Relaxed structures: In0.1875Ga0.8125Sb/In0.0625Al0.5Ga0.4375Sb on GaSb(001)

Each layer is strained to the substrate's lattice, and an alloy is one quasirandom cell.

Bulk In0.0625Al0.5Ga0.4375Sb, strained in its (001) plane (8 Al, 7 Ga, 1 In and 16 Sb atoms), relaxed in r2SCAN+rVV10:
32
Lattice="8.6394 0 0 0 8.6394 0 0 0 12.431" pbc="T T T"
Ga 4.325 4.325 0.764
Ga 8.634 4.329 0.761
Al 4.329 8.636 0.776
In 8.635 8.637 0.776
Sb 2.159 4.32 2.301
Sb 6.48 4.329 2.315
Sb 2.242 0.002 2.403
Sb 6.402 8.627 2.419
Al 2.169 2.186 3.901
Al 6.474 2.183 3.905
Ga 6.468 6.45 3.905
Al 2.166 6.455 3.895
Sb 4.324 6.469 5.449
Sb 8.629 6.469 5.441
Sb 0.002 2.172 5.454
Sb 4.321 2.172 5.459
Al 4.322 4.325 6.993
Ga 8.636 4.326 7.003
Al 4.325 8.636 7.001
Al 8.635 8.635 7.003
Sb 2.165 4.323 8.525
Sb 6.474 4.321 8.532
Sb 6.479 0 8.568
Sb 2.161 8.627 8.557
Al 2.171 2.174 10.087
Ga 6.463 2.181 10.083
Ga 2.177 6.456 10.08
Ga 6.465 6.459 10.082
Sb 8.626 2.247 11.586
Sb 0.002 6.399 11.572
Sb 4.321 6.472 11.644
Sb 4.33 2.168 11.656

A superlattice of the two layers (12 Al, 30 Ga, 6 In and 48 Sb atoms), relaxed in r2SCAN:
96
Lattice="8.6394 0 0 0 8.6394 0 0 0 37.4359" pbc="T T T"
In 8.637 0 0.801
Ga 4.322 4.322 0.808
Ga 8.637 4.324 0.812
Ga 4.322 8.638 0.757
Sb 2.179 4.325 2.342
Sb 6.461 4.322 2.346
Sb 6.366 0.002 2.403
Sb 2.273 8.638 2.399
Ga 2.22 2.176 3.895
Ga 6.422 2.176 3.901
Ga 2.219 6.467 3.901
Ga 6.422 6.468 3.901
Sb 0.003 2.158 5.319
Sb 0.001 6.485 5.321
Sb 4.32 2.173 5.522
Sb 4.321 6.47 5.524
In 0.001 0.002 7.057
Ga 4.32 0.002 7.068
In 0.001 4.321 7.054
Ga 4.32 4.321 7.062
Sb 2.246 0.002 8.702
Sb 6.395 0.002 8.701
Sb 2.261 4.321 8.684
Sb 6.381 4.321 8.684
Ga 2.212 2.173 10.218
Ga 6.429 2.173 10.218
Ga 2.212 6.47 10.218
Ga 6.43 6.47 10.218
Sb 0.001 2.239 11.671
Sb 0.002 6.403 11.672
Sb 4.321 2.149 11.815
Sb 4.321 6.493 11.815
In 0.002 0.002 13.323
Ga 0.001 4.32 13.292
Ga 4.32 4.32 13.311
Ga 4.32 0.001 13.367
Sb 2.169 4.319 14.837
Sb 6.471 4.32 14.835
Sb 2.238 0.003 14.975
Sb 6.403 0.001 14.972
Ga 2.193 2.206 16.436
Ga 6.449 2.206 16.429
Ga 2.192 6.435 16.429
Ga 6.449 6.435 16.428
Sb 8.637 2.25 17.909
Sb 0 6.391 17.904
Sb 4.325 2.193 18.016
Sb 4.32 6.446 18.011
Ga 8.636 4.323 19.53
Al 4.323 8.636 19.541
In 8.637 8.637 19.532
Ga 4.322 4.322 19.58
Sb 2.147 4.318 21.092
Sb 6.491 4.323 21.1
Sb 2.239 0 21.172
Sb 6.402 8.63 21.18
Al 2.165 2.179 22.679
Al 6.474 2.176 22.683
Al 2.163 6.459 22.674
Ga 6.471 6.455 22.676
Sb 0 2.165 24.231
Sb 4.319 2.169 24.235
Sb 4.325 6.468 24.222
Sb 8.628 6.472 24.218
Al 4.323 4.323 25.769
Ga 8.635 4.324 25.773
Al 4.324 8.633 25.777
Al 8.634 8.633 25.78
Sb 6.479 -0.001 27.341
Sb 2.163 4.324 27.301
Sb 6.475 4.318 27.311
Sb 2.159 8.625 27.329
Al 2.169 2.17 28.858
Ga 6.467 2.176 28.862
Ga 2.172 6.458 28.857
Ga 6.469 6.462 28.859
Sb 4.327 2.155 30.425
Sb 8.629 2.24 30.368
Sb 0 6.403 30.358
Sb 4.32 6.48 30.413
Ga 4.324 4.323 31.939
Ga 8.632 4.327 31.971
Al 4.328 8.634 31.995
In 8.635 8.637 32.005
Sb 2.177 4.319 33.486
Sb 6.459 4.328 33.501
Sb 2.248 0.001 33.634
Sb 6.397 8.627 33.648
Al 2.188 2.206 35.106
Al 6.452 2.203 35.11
Al 2.185 6.435 35.1
Ga 6.448 6.431 35.115
Sb 0.001 2.258 36.608
Sb 8.632 6.386 36.602
Sb 4.319 2.188 36.694
Sb 4.321 6.452 36.688
